Relaxed structures: La3Zn2In4

In La3Zn2In4, every In atom was replaced by Ga, Cd or Hg. Each began in the structure of La3Zn2In4, and the atoms and the lattice relaxed within its symmetry.

La3Zn2In4 (C2/m), relaxed in PBEsol (VASP):
{"group": "C2/m", "cell": {"a": 11.34, "b": 4.782, "c": 9.127, "beta": 110.46}, "sites": [["In", "4i", 0.0776, 0, 0.3987], ["In", "4i", 0.221, 0.5, 0.0669], ["La", "2a", 0, 0, 0], ["La", "4i", 0.1524, 0.5, 0.6703], ["Zn", "4i", 0.1475, 0.5, 0.3158]]}

La3Zn2Hg4 (C2/m), held on the lattice of La3Zn2In4, relaxed in PBEsol (VASP):
{"group": "C2/m", "cell": {"a": 11.34, "b": 4.782, "c": 9.127, "beta": 110.45}, "sites": [["Hg", "4i", 0.0668, 0, 0.3893], ["Hg", "4i", 0.2187, 0.5, 0.0662], ["La", "2a", 0, 0, 0], ["La", "4i", 0.1612, 0.5, 0.6674], ["Zn", "4i", 0.1208, 0.5, 0.2923]]}
